Relaxed structures from a DFT study of SiMe3(NMe2) adsorbed on hydroxylated anatase TiO2(001), with 4.7 terminal OH per nm²

They can include metastable forms and reference structures, such as a clean host or a free molecule. Learned potentials proposed many of the starting structures, and made any amorphous part.

A slab (C5H27NO78SiTi36), relaxed in r2SCAN+rVV10 with the first 63 atoms held:
148
Lattice="11.3252 0 0 0 11.3252 0 0 0 33" pbc="T T F"
H 8.209 0.358 5
H 1.219 0.565 5.51
H 5.074 3.08 5.616
O 7.602 0.597 5.709
H 11.316 2.146 5.725
O 0.296 0.587 5.818
O 3.492 0.589 5.821
H 3.692 1.567 5.768
H 7.426 2.144 5.76
O 11.254 3.138 5.788
O 4.137 3.077 5.883
O 7.269 3.125 5.881
O 0.017 5.879 6.621
O 3.733 5.895 6.627
O 7.56 5.909 6.598
O 11.28 9.149 6.622
O 3.805 9.166 6.598
O 7.571 9.197 6.658
Ti 11.31 4.165 7.205
Ti 3.755 10.856 7.22
Ti 7.536 10.867 7.233
Ti 3.772 4.221 7.28
Ti 7.527 4.213 7.252
Ti 11.322 10.812 7.269
Ti -0.001 7.499 7.414
Ti 3.772 7.538 7.405
Ti 7.549 7.511 7.417
O 9.453 11.131 7.65
O 5.666 11.151 7.643
O 1.909 3.917 7.657
O 9.411 4.004 7.693
O 5.644 4.198 7.778
O 5.663 7.532 7.775
O 9.434 7.519 7.785
O 1.884 7.566 7.78
O 1.871 10.9 7.752
O 3.765 3.738 9.233
O 7.541 3.722 9.218
O 11.323 3.737 9.187
O 7.551 11.246 9.197
O 11.315 11.25 9.237
O 3.781 11.277 9.204
O 3.774 7.502 9.328
O 7.546 7.479 9.333
O 11.324 7.494 9.337
Ti 1.874 3.714 9.639
Ti 9.431 3.734 9.633
Ti 5.655 11.305 9.639
Ti 9.438 11.298 9.65
Ti 5.659 3.75 9.663
Ti 1.887 7.501 9.727
Ti 5.658 7.518 9.728
Ti 9.437 7.51 9.728
Ti 1.89 11.271 9.658
O 1.877 1.839 10.058
O 5.665 1.846 10.059
O 9.434 1.844 10.06
O 1.883 5.615 10.093
O 5.657 5.631 10.125
O 9.435 5.617 10.103
O 1.894 9.389 10.119
O 5.66 9.404 10.093
O 9.427 9.398 10.096
O 1.93 3.73 11.649
O 5.664 11.297 11.628
O 9.445 11.279 11.612
O 5.655 3.734 11.684
O 9.394 3.725 11.67
O 1.828 7.504 11.694
O 5.666 7.53 11.692
O 9.46 7.507 11.702
O 1.851 11.293 11.664
Ti 5.639 9.423 12.026
Ti 9.473 9.402 12.046
Ti 9.433 1.831 12.069
Ti 1.905 1.865 12.086
Ti 5.666 1.852 12.098
Ti 1.881 5.597 12.097
Ti 5.654 5.602 12.096
Ti 9.442 5.572 12.107
Ti 1.801 9.411 12.067
O 3.736 9.435 12.408
O 7.557 9.44 12.425
O 3.781 1.804 12.52
O 7.547 1.835 12.502
O 0.005 1.89 12.466
O 11.315 5.551 12.531
O 3.783 5.689 12.488
O 7.543 5.675 12.528
O 11.292 9.433 12.514
O 9.448 1.458 13.956
O 1.926 5.722 14.046
O 1.856 9.356 14.033
O 5.637 9.426 13.961
O 5.684 1.697 14.051
O 1.883 1.854 14.061
O 5.645 5.704 14.087
O 9.41 5.657 14.118
O 9.431 9.424 14.062
Ti 3.726 9.436 14.293
Ti 7.512 9.414 14.305
Ti 0.021 1.504 14.42
Ti 7.565 1.414 14.479
Ti 3.787 1.485 14.52
Ti 0.027 5.91 14.521
Ti 7.559 6.011 14.482
Ti 3.792 6.054 14.469
Ti 11.264 9.396 14.554
O 0.058 7.606 14.952
O 3.808 7.735 15.022
O 7.487 7.704 15.01
O 0.184 11.174 14.969
O 7.483 11.046 15.108
O 3.746 11.09 15.056
O 7.861 2.468 15.885
O 10.904 2.531 15.901
O 3.831 2.474 15.976
H 7.693 3.45 15.993
O 7.388 4.984 16.032
H 9.944 2.543 16.081
H 3.826 3.464 16.067
H 0.005 4.058 16.142
O 0.148 5.041 16.077
O 3.728 5.07 16.055
H 6.517 5.03 16.45
H 9.005 8.246 16.535
H 2.921 5.229 16.566
H 2.188 7.713 16.615
H 9.171 10.777 16.568
H 2.129 11.018 16.752
N 10.744 9.398 16.933
H 10.371 7.309 17.127
H 10.656 0.183 17.179
C 9.844 8.255 17.227
C 10.003 10.644 17.258
C 1.798 7.717 17.631
H 1.173 6.829 17.758
C 1.91 10.801 17.796
Si 0.87 9.28 18.021
H 1.436 0.361 18.226
H 9.443 8.336 18.243
H 2.648 7.636 18.315
H 9.596 10.593 18.273
H 2.868 10.665 18.306
C 0.289 9.187 19.798
H 11.063 8.271 20.015
H 10.999 10.038 20.094
H 1.174 9.193 20.44

A slab (C5H27NO78SiTi36), relaxed in r2SCAN+rVV10 with the first 63 atoms held:
148
Lattice="11.3252 0 0 0 11.3252 0 0 0 33" pbc="T T F"
H 8.209 0.358 5
H 1.219 0.565 5.51
H 5.074 3.08 5.616
O 7.602 0.597 5.709
H 11.316 2.146 5.725
O 0.296 0.587 5.818
O 3.492 0.589 5.821
H 3.692 1.567 5.768
H 7.426 2.144 5.76
O 11.254 3.138 5.788
O 4.137 3.077 5.883
O 7.269 3.125 5.881
O 0.017 5.879 6.621
O 3.733 5.895 6.627
O 7.56 5.909 6.598
O 11.28 9.149 6.622
O 3.805 9.166 6.598
O 7.571 9.197 6.658
Ti 11.31 4.165 7.205
Ti 3.755 10.856 7.22
Ti 7.536 10.867 7.233
Ti 3.772 4.221 7.28
Ti 7.527 4.213 7.252
Ti 11.322 10.812 7.269
Ti -0.001 7.499 7.414
Ti 3.772 7.538 7.405
Ti 7.549 7.511 7.417
O 9.453 11.131 7.65
O 5.666 11.151 7.643
O 1.909 3.917 7.657
O 9.411 4.004 7.693
O 5.644 4.198 7.778
O 5.663 7.532 7.775
O 9.434 7.519 7.785
O 1.884 7.566 7.78
O 1.871 10.9 7.752
O 3.765 3.738 9.233
O 7.541 3.722 9.218
O 11.323 3.737 9.187
O 7.551 11.246 9.197
O 11.315 11.25 9.237
O 3.781 11.277 9.204
O 3.774 7.502 9.328
O 7.546 7.479 9.333
O 11.324 7.494 9.337
Ti 1.874 3.714 9.639
Ti 9.431 3.734 9.633
Ti 5.655 11.305 9.639
Ti 9.438 11.298 9.65
Ti 5.659 3.75 9.663
Ti 1.887 7.501 9.727
Ti 5.658 7.518 9.728
Ti 9.437 7.51 9.728
Ti 1.89 11.271 9.658
O 1.877 1.839 10.058
O 5.665 1.846 10.059
O 9.434 1.844 10.06
O 1.883 5.615 10.093
O 5.657 5.631 10.125
O 9.435 5.617 10.103
O 1.894 9.389 10.119
O 5.66 9.404 10.093
O 9.427 9.398 10.096
O 5.629 11.288 11.616
O 9.474 11.291 11.642
O 1.907 3.721 11.659
O 5.665 3.721 11.686
O 9.376 3.723 11.657
O 1.862 7.513 11.674
O 5.653 7.521 11.699
O 9.473 7.505 11.698
O 1.865 11.293 11.664
Ti 5.671 9.412 12.026
Ti 5.64 1.837 12.078
Ti 1.88 1.865 12.094
Ti 9.413 1.864 12.073
Ti 1.882 5.611 12.085
Ti 5.667 5.59 12.111
Ti 9.424 5.589 12.114
Ti 1.841 9.412 12.055
Ti 9.509 9.41 12.058
O 3.756 9.407 12.432
O 7.576 9.407 12.403
O 3.753 1.815 12.529
O 7.533 1.758 12.466
O 11.307 1.867 12.496
O 11.319 5.533 12.504
O 3.78 5.632 12.505
O 7.533 5.655 12.544
O 0.02 9.394 12.511
O 5.667 1.622 14.012
O 1.896 5.984 13.977
O 9.457 9.408 14.022
O 5.677 9.478 13.96
O 1.863 1.805 14.1
O 9.382 1.839 14.056
O 5.631 5.692 14.109
O 9.434 5.681 14.068
O 1.88 9.399 14.071
Ti 3.803 9.427 14.313
Ti 7.584 9.394 14.292
Ti 7.54 1.424 14.448
Ti 3.78 1.467 14.52
Ti 11.305 1.557 14.456
Ti 7.543 6.005 14.542
Ti 11.322 5.956 14.469
Ti 3.778 6.063 14.461
Ti 0.046 9.389 14.548
O 11.193 11.214 14.899
O 11.187 7.636 14.996
O 7.507 7.735 15.041
O 7.57 11.079 15.049
O 3.875 7.755 15.053
O 3.779 11.089 15.089
O 0.337 4.992 15.946
O 3.384 4.987 15.911
O 3.959 2.467 15.976
O 7.359 2.471 15.976
H 3.804 3.451 16.037
O 7.587 5.062 16.032
O 11.124 2.495 16.07
H 0.147 4.019 16.081
H 7.58 4.071 16.088
H 2.426 4.959 16.102
H 6.47 2.413 16.36
H 10.26 2.435 16.498
H 2.29 8.275 16.524
H 2.144 10.815 16.556
H 9.087 7.749 16.663
H 9.272 11.113 16.712
N 0.561 9.448 16.925
H 0.918 7.36 17.139
H 0.666 0.237 17.161
C 1.456 8.301 17.223
C 1.31 10.691 17.244
C 9.5 7.784 17.668
H 10.113 6.891 17.802
C 9.42 10.88 17.766
Si 10.44 9.342 18.02
H 1.867 8.39 18.234
H 8.431 10.747 18.212
H 9.883 0.418 18.25
H 1.715 10.642 18.261
H 8.661 7.712 18.366
C 11.026 9.291 19.796
H 0.254 8.38 20.029
H 0.315 10.148 20.076
H 10.142 9.304 20.44

A slab (C5H27NO78SiTi36), relaxed in r2SCAN+rVV10 with the first 63 atoms held:
148
Lattice="11.3252 0 0 0 11.3252 0 0 0 33" pbc="T T F"
H 8.209 0.358 5
H 1.219 0.565 5.51
H 5.074 3.08 5.616
O 7.602 0.597 5.709
H 11.316 2.146 5.725
O 0.296 0.587 5.818
O 3.492 0.589 5.821
H 3.692 1.567 5.768
H 7.426 2.144 5.76
O 11.254 3.138 5.788
O 4.137 3.077 5.883
O 7.269 3.125 5.881
O 0.017 5.879 6.621
O 3.733 5.895 6.627
O 7.56 5.909 6.598
O 11.28 9.149 6.622
O 3.805 9.166 6.598
O 7.571 9.197 6.658
Ti 11.31 4.165 7.205
Ti 3.755 10.856 7.22
Ti 7.536 10.867 7.233
Ti 3.772 4.221 7.28
Ti 7.527 4.213 7.252
Ti 11.322 10.812 7.269
Ti -0.001 7.499 7.414
Ti 3.772 7.538 7.405
Ti 7.549 7.511 7.417
O 9.453 11.131 7.65
O 5.666 11.151 7.643
O 1.909 3.917 7.657
O 9.411 4.004 7.693
O 5.644 4.198 7.778
O 5.663 7.532 7.775
O 9.434 7.519 7.785
O 1.884 7.566 7.78
O 1.871 10.9 7.752
O 3.765 3.738 9.233
O 7.541 3.722 9.218
O 11.323 3.737 9.187
O 7.551 11.246 9.197
O 11.315 11.25 9.237
O 3.781 11.277 9.204
O 3.774 7.502 9.328
O 7.546 7.479 9.333
O 11.324 7.494 9.337
Ti 1.874 3.714 9.639
Ti 9.431 3.734 9.633
Ti 5.655 11.305 9.639
Ti 9.438 11.298 9.65
Ti 5.659 3.75 9.663
Ti 1.887 7.501 9.727
Ti 5.658 7.518 9.728
Ti 9.437 7.51 9.728
Ti 1.89 11.271 9.658
O 1.877 1.839 10.058
O 5.665 1.846 10.059
O 9.434 1.844 10.06
O 1.883 5.615 10.093
O 5.657 5.631 10.125
O 9.435 5.617 10.103
O 1.894 9.389 10.119
O 5.66 9.404 10.093
O 9.427 9.398 10.096
O 1.924 3.72 11.65
O 5.642 11.289 11.62
O 9.454 11.289 11.637
O 5.664 3.723 11.684
O 9.392 3.722 11.666
O 1.84 7.51 11.687
O 5.665 7.522 11.696
O 9.46 7.509 11.696
O 1.851 11.294 11.662
Ti 5.635 9.413 12.025
Ti 9.475 9.411 12.044
Ti 5.646 1.843 12.077
Ti 1.895 1.865 12.086
Ti 9.425 1.861 12.075
Ti 1.894 5.602 12.087
Ti 5.674 5.594 12.11
Ti 9.443 5.593 12.119
Ti 1.806 9.412 12.067
O 3.734 9.411 12.416
O 7.555 9.402 12.414
O 3.765 1.796 12.519
O 7.542 1.773 12.47
O 11.319 1.862 12.495
O 0.005 5.535 12.505
O 3.797 5.659 12.493
O 11.297 9.409 12.509
O 7.546 5.642 12.554
O 5.676 1.668 14.02
O 1.925 5.828 13.996
O 1.853 9.423 14.044
O 9.43 9.423 14.05
O 5.64 9.454 13.959
O 9.403 1.753 14.051
O 1.887 1.889 14.093
O 5.644 5.696 14.109
O 9.456 5.758 14.072
Ti 3.729 9.433 14.303
Ti 7.513 9.387 14.293
Ti 7.545 1.416 14.44
Ti 3.79 1.486 14.525
Ti 0.027 1.573 14.452
Ti 0.036 5.954 14.484
Ti 7.558 6.012 14.538
Ti 3.798 6.053 14.47
Ti 11.265 9.412 14.544
O 0.081 11.23 14.92
O 0.08 7.646 14.962
O 3.819 7.75 15.028
O 7.508 11.073 15.046
O 7.489 7.738 15.061
O 3.767 11.103 15.065
O 3.96 2.465 15.994
O 7.456 2.457 15.985
O 11.065 2.535 16.035
O 0.271 5.048 16.013
O 3.487 5.013 15.972
O 7.619 5.051 16.016
H 3.844 3.454 16.066
H 0.127 4.067 16.119
H 7.626 4.06 16.07
H 2.55 5.024 16.237
H 10.148 2.564 16.339
H 6.601 2.377 16.434
H 9.073 10.676 16.546
H 2.17 7.829 16.643
H 9.114 8.128 16.564
H 2.089 11.169 16.647
N 10.752 9.433 16.931
H 10.498 0.206 17.134
H 10.555 7.327 17.184
C 9.914 10.62 17.234
C 9.949 8.226 17.256
C 1.895 7.941 17.691
C 1.825 11.039 17.694
H 1.267 0.598 18.009
H 1.364 7.036 17.993
Si 0.888 9.468 18.011
H 2.822 7.988 18.269
H 9.542 8.303 18.27
H 9.517 10.558 18.252
H 2.759 11.023 18.262
C 0.325 9.457 19.796
H 11.093 8.558 20.064
H 11.047 10.328 20.058
H 1.218 9.485 20.427

A slab (C5H27NO78SiTi36), relaxed in r2SCAN+rVV10 with the first 63 atoms held:
148
Lattice="11.3252 0 0 0 11.3252 0 0 0 33" pbc="T T F"
H 8.209 0.358 5
H 1.219 0.565 5.51
H 5.074 3.08 5.616
O 7.602 0.597 5.709
H 11.316 2.146 5.725
O 0.296 0.587 5.818
O 3.492 0.589 5.821
H 3.692 1.567 5.768
H 7.426 2.144 5.76
O 11.254 3.138 5.788
O 4.137 3.077 5.883
O 7.269 3.125 5.881
O 0.017 5.879 6.621
O 3.733 5.895 6.627
O 7.56 5.909 6.598
O 11.28 9.149 6.622
O 3.805 9.166 6.598
O 7.571 9.197 6.658
Ti 11.31 4.165 7.205
Ti 3.755 10.856 7.22
Ti 7.536 10.867 7.233
Ti 3.772 4.221 7.28
Ti 7.527 4.213 7.252
Ti 11.322 10.812 7.269
Ti -0.001 7.499 7.414
Ti 3.772 7.538 7.405
Ti 7.549 7.511 7.417
O 9.453 11.131 7.65
O 5.666 11.151 7.643
O 1.909 3.917 7.657
O 9.411 4.004 7.693
O 5.644 4.198 7.778
O 5.663 7.532 7.775
O 9.434 7.519 7.785
O 1.884 7.566 7.78
O 1.871 10.9 7.752
O 3.765 3.738 9.233
O 7.541 3.722 9.218
O 11.323 3.737 9.187
O 7.551 11.246 9.197
O 11.315 11.25 9.237
O 3.781 11.277 9.204
O 3.774 7.502 9.328
O 7.546 7.479 9.333
O 11.324 7.494 9.337
Ti 1.874 3.714 9.639
Ti 9.431 3.734 9.633
Ti 5.655 11.305 9.639
Ti 9.438 11.298 9.65
Ti 5.659 3.75 9.663
Ti 1.887 7.501 9.727
Ti 5.658 7.518 9.728
Ti 9.437 7.51 9.728
Ti 1.89 11.271 9.658
O 1.877 1.839 10.058
O 5.665 1.846 10.059
O 9.434 1.844 10.06
O 1.883 5.615 10.093
O 5.657 5.631 10.125
O 9.435 5.617 10.103
O 1.894 9.389 10.119
O 5.66 9.404 10.093
O 9.427 9.398 10.096
O 5.639 11.296 11.626
O 9.433 11.281 11.629
O 1.821 3.717 11.651
O 5.724 3.722 11.672
O 9.43 3.724 11.678
O 1.92 7.512 11.692
O 5.624 7.52 11.708
O 9.434 7.515 11.687
O 1.908 11.296 11.656
Ti 9.434 9.408 12.031
Ti 5.671 1.846 12.081
Ti 1.882 1.858 12.084
Ti 9.432 1.856 12.068
Ti 1.869 5.595 12.087
Ti 5.675 5.587 12.11
Ti 9.439 5.6 12.117
Ti 1.943 9.408 12.059
Ti 5.601 9.415 12.051
O 0.016 9.397 12.431
O 7.527 9.391 12.426
O 7.562 1.772 12.479
O 11.314 1.77 12.5
O 3.77 1.902 12.506
O 3.777 5.54 12.47
O 11.308 5.646 12.513
O 3.772 9.459 12.49
O 7.55 5.661 12.553
O 5.706 1.694 14.03
O 9.426 1.698 14.039
O 1.878 5.799 13.997
O 9.431 9.416 13.981
O 1.906 9.463 14.05
O 5.641 9.5 14.034
O 1.848 1.821 14.077
O 5.649 5.627 14.098
O 9.451 5.786 14.081
Ti 0.004 9.415 14.316
Ti 7.534 9.38 14.312
Ti 3.78 5.944 14.419
Ti 7.57 1.4 14.461
Ti 0.005 1.458 14.469
Ti 3.787 1.61 14.482
Ti 7.554 6.008 14.543
Ti 0.007 6.059 14.516
Ti 3.772 9.483 14.525
O 3.817 7.642 14.745
O 3.753 11.252 15.019
O 7.503 7.736 15.082
O 0.011 7.769 15.09
O 7.568 11.067 15.082
O 11.302 11.105 15.065
O 3.895 2.627 15.923
O 7.626 2.422 16.022
O 11.1 2.541 15.962
H 0.105 4.097 16.045
O 7.592 5.024 16.004
O 0.215 5.087 15.995
H 3.772 3.612 16.068
H 7.614 4.034 16.072
O 3.422 5.119 16.066
H 10.201 2.518 16.32
H 2.477 5.104 16.293
H 1.804 0.213 16.637
H 5.696 0.258 16.607
H 2.497 7.557 16.642
H 6.973 2.145 16.681
H 4.981 7.495 16.714
N 3.772 9.229 16.927
H 5.873 8.98 17.066
H 1.663 9.057 17.069
C 4.963 8.42 17.284
C 2.551 8.453 17.256
C 5.368 0.341 17.642
C 2.196 0.356 17.642
H 2.366 1.426 17.772
H 5.197 1.397 17.868
Si 3.773 10.741 17.941
H 2.552 8.147 18.308
H 4.956 8.162 18.348
H 6.164 11.291 18.29
H 1.425 0.047 18.351
C 3.783 10.251 19.751
H 2.906 9.673 20.049
H 4.676 9.703 20.054
H 3.764 11.177 20.334

A slab (C5H27NO78SiTi36), relaxed in r2SCAN+rVV10 with the first 63 atoms held:
148
Lattice="11.3252 0 0 0 11.3252 0 0 0 33" pbc="T T F"
H 8.209 0.358 5
H 1.219 0.565 5.51
H 5.074 3.08 5.616
O 7.602 0.597 5.709
H 11.316 2.146 5.725
O 0.296 0.587 5.818
O 3.492 0.589 5.821
H 3.692 1.567 5.768
H 7.426 2.144 5.76
O 11.254 3.138 5.788
O 4.137 3.077 5.883
O 7.269 3.125 5.881
O 0.017 5.879 6.621
O 3.733 5.895 6.627
O 7.56 5.909 6.598
O 11.28 9.149 6.622
O 3.805 9.166 6.598
O 7.571 9.197 6.658
Ti 11.31 4.165 7.205
Ti 3.755 10.856 7.22
Ti 7.536 10.867 7.233
Ti 3.772 4.221 7.28
Ti 7.527 4.213 7.252
Ti 11.322 10.812 7.269
Ti -0.001 7.499 7.414
Ti 3.772 7.538 7.405
Ti 7.549 7.511 7.417
O 9.453 11.131 7.65
O 5.666 11.151 7.643
O 1.909 3.917 7.657
O 9.411 4.004 7.693
O 5.644 4.198 7.778
O 5.663 7.532 7.775
O 9.434 7.519 7.785
O 1.884 7.566 7.78
O 1.871 10.9 7.752
O 3.765 3.738 9.233
O 7.541 3.722 9.218
O 11.323 3.737 9.187
O 7.551 11.246 9.197
O 11.315 11.25 9.237
O 3.781 11.277 9.204
O 3.774 7.502 9.328
O 7.546 7.479 9.333
O 11.324 7.494 9.337
Ti 1.874 3.714 9.639
Ti 9.431 3.734 9.633
Ti 5.655 11.305 9.639
Ti 9.438 11.298 9.65
Ti 5.659 3.75 9.663
Ti 1.887 7.501 9.727
Ti 5.658 7.518 9.728
Ti 9.437 7.51 9.728
Ti 1.89 11.271 9.658
O 1.877 1.839 10.058
O 5.665 1.846 10.059
O 9.434 1.844 10.06
O 1.883 5.615 10.093
O 5.657 5.631 10.125
O 9.435 5.617 10.103
O 1.894 9.389 10.119
O 5.66 9.404 10.093
O 9.427 9.398 10.096
O 5.644 11.286 11.605
O 9.438 11.295 11.637
O 1.88 3.721 11.668
O 5.665 3.722 11.693
O 9.428 3.723 11.677
O 1.879 7.512 11.674
O 5.66 7.518 11.699
O 9.432 7.508 11.689
O 1.881 11.294 11.657
Ti 1.875 9.413 12.046
Ti 5.652 9.409 12.033
Ti 9.43 9.413 12.03
Ti 5.651 1.829 12.078
Ti 1.888 1.861 12.101
Ti 9.431 1.863 12.095
Ti 1.885 5.61 12.093
Ti 5.67 5.589 12.124
Ti 9.433 5.598 12.125
O 3.764 9.411 12.439
O 7.542 9.413 12.425
O 11.315 9.392 12.443
O 3.762 1.838 12.53
O 7.55 1.816 12.503
O 11.318 1.815 12.541
O -0.001 5.587 12.53
O 3.783 5.623 12.525
O 7.542 5.619 12.574
O 5.666 1.438 13.972
O 1.901 6.004 13.988
O 1.872 9.429 14
O 9.428 9.427 13.976
O 5.656 9.472 13.983
O 1.886 1.735 14.094
O 9.413 1.709 14.088
O 5.635 5.774 14.119
O 9.454 5.841 14.069
Ti 7.541 9.406 14.344
Ti 3.762 9.433 14.356
Ti 11.299 9.406 14.365
Ti 3.79 1.423 14.515
Ti 7.54 1.398 14.467
Ti 0.013 1.45 14.507
Ti 0.016 6.066 14.497
Ti 3.775 6.095 14.482
Ti 7.56 6.047 14.56
O 3.801 7.776 15.114
O 7.528 7.766 15.113
O 11.323 7.765 15.107
O 7.589 11.062 15.124
O 11.311 11.113 15.09
O 3.729 11.066 15.16
O 4.093 2.501 15.898
O 7.173 2.519 15.884
O 0.257 5.029 15.917
O 3.421 4.975 15.909
O 11.272 2.499 16.029
H 3.865 3.474 15.97
H 0.106 4.045 16.029
O 7.62 5.064 16.018
H 6.224 2.53 16.117
H 7.541 4.074 16.063
H 2.482 4.972 16.166
H 10.69 2.185 16.737
H 9.449 0.515 16.801
H 7.161 9.177 17.196
H 10.371 7.004 17.292
H 0.792 8.605 17.364
H 8.713 7.443 17.697
N 10.101 9.031 17.777
H 0.471 10.285 17.821
C 9.442 0.553 17.892
C 9.758 7.621 17.952
C 0.198 9.247 18.023
H 6.614 10.585 18.108
H 8.705 1.292 18.212
C 7.251 9.698 18.15
H 10.426 0.859 18.26
Si 9.017 10.173 18.541
H 6.846 9.033 18.916
H 9.931 7.269 18.982
H 0.494 9.006 19.057
C 9.232 10.189 20.403
H 10.241 10.491 20.695
H 9.04 9.204 20.835
H 8.534 10.891 20.867

A slab (C5H27NO78SiTi36), relaxed in r2SCAN+rVV10 with the first 63 atoms held:
148
Lattice="11.3252 0 0 0 11.3252 0 0 0 33" pbc="T T F"
H 8.209 0.358 5
H 1.219 0.565 5.51
H 5.074 3.08 5.616
O 7.602 0.597 5.709
H 11.316 2.146 5.725
O 0.296 0.587 5.818
O 3.492 0.589 5.821
H 3.692 1.567 5.768
H 7.426 2.144 5.76
O 11.254 3.138 5.788
O 4.137 3.077 5.883
O 7.269 3.125 5.881
O 0.017 5.879 6.621
O 3.733 5.895 6.627
O 7.56 5.909 6.598
O 11.28 9.149 6.622
O 3.805 9.166 6.598
O 7.571 9.197 6.658
Ti 11.31 4.165 7.205
Ti 3.755 10.856 7.22
Ti 7.536 10.867 7.233
Ti 3.772 4.221 7.28
Ti 7.527 4.213 7.252
Ti 11.322 10.812 7.269
Ti -0.001 7.499 7.414
Ti 3.772 7.538 7.405
Ti 7.549 7.511 7.417
O 9.453 11.131 7.65
O 5.666 11.151 7.643
O 1.909 3.917 7.657
O 9.411 4.004 7.693
O 5.644 4.198 7.778
O 5.663 7.532 7.775
O 9.434 7.519 7.785
O 1.884 7.566 7.78
O 1.871 10.9 7.752
O 3.765 3.738 9.233
O 7.541 3.722 9.218
O 11.323 3.737 9.187
O 7.551 11.246 9.197
O 11.315 11.25 9.237
O 3.781 11.277 9.204
O 3.774 7.502 9.328
O 7.546 7.479 9.333
O 11.324 7.494 9.337
Ti 1.874 3.714 9.639
Ti 9.431 3.734 9.633
Ti 5.655 11.305 9.639
Ti 9.438 11.298 9.65
Ti 5.659 3.75 9.663
Ti 1.887 7.501 9.727
Ti 5.658 7.518 9.728
Ti 9.437 7.51 9.728
Ti 1.89 11.271 9.658
O 1.877 1.839 10.058
O 5.665 1.846 10.059
O 9.434 1.844 10.06
O 1.883 5.615 10.093
O 5.657 5.631 10.125
O 9.435 5.617 10.103
O 1.894 9.389 10.119
O 5.66 9.404 10.093
O 9.427 9.398 10.096
O 1.889 11.289 11.645
O 5.646 11.287 11.61
O 9.437 11.295 11.633
O 1.887 3.725 11.676
O 5.671 3.728 11.691
O 9.41 3.729 11.681
O 1.869 7.512 11.672
O 5.662 7.516 11.698
O 9.443 7.509 11.689
Ti 1.875 9.41 12.042
Ti 5.658 9.411 12.029
Ti 9.442 9.414 12.032
Ti 1.88 1.849 12.103
Ti 5.654 1.835 12.078
Ti 9.437 1.861 12.093
Ti 1.871 5.606 12.094
Ti 5.67 5.591 12.123
Ti 9.436 5.598 12.127
O 3.768 9.412 12.435
O 7.548 9.415 12.421
O 11.322 9.431 12.442
O 7.54 1.818 12.51
O 3.778 1.855 12.529
O 11.313 1.861 12.525
O 3.778 5.632 12.531
O 11.319 5.596 12.547
O 7.541 5.633 12.585
O 5.665 1.439 13.995
O 1.905 1.544 14.036
O 1.891 6.027 13.993
O 1.884 9.388 13.999
O 5.66 9.432 13.978
O 9.432 9.394 13.981
O 9.394 1.6 14.064
O 5.631 5.75 14.129
O 9.453 5.851 14.081
Ti 7.547 9.373 14.34
Ti 3.771 9.394 14.35
Ti 11.319 9.41 14.378
Ti 7.542 1.344 14.465
Ti 3.782 1.362 14.494
Ti 11.32 1.402 14.51
Ti 0.01 6.092 14.528
Ti 3.771 6.074 14.475
Ti 7.559 6.033 14.566
O 3.817 7.747 15.131
O 7.523 7.745 15.14
O 11.306 7.778 15.186
O 3.754 11.014 15.184
O 7.571 11.012 15.151
O 11.313 11.018 15.214
O 0.026 2.506 15.82
O 3.949 2.427 15.928
O 7.248 2.46 15.919
H 3.774 3.416 15.927
H 0.129 3.996 15.87
O 3.369 4.924 15.884
O 0.262 5.006 15.92
H 7.574 4.03 16.035
H 2.405 4.924 16.045
O 7.623 5.023 16.013
H 6.305 2.474 16.157
H 9.695 0.371 17.099
H 0.575 2.093 17.145
H 2.517 0.729 17.512
H 9.686 3.596 17.595
H 1.006 11.137 17.625
H 2.61 2.991 18.021
C 1.616 0.573 18.106
C 9.646 0.315 18.188
N 0.852 1.845 18.164
H 8.588 0.345 18.462
H 1.168 3.901 18.523
H 10.041 10.67 18.494
C 1.709 2.962 18.634
C 9.697 3.363 18.662
Si 10.521 1.738 18.984
H 8.655 3.308 18.989
H 1.893 0.26 19.113
H 10.163 4.198 19.189
H 1.983 2.808 19.678
C 10.856 1.445 20.793
H 0.095 0.527 20.967
H 9.903 1.343 21.319
H 0.068 2.274 21.258
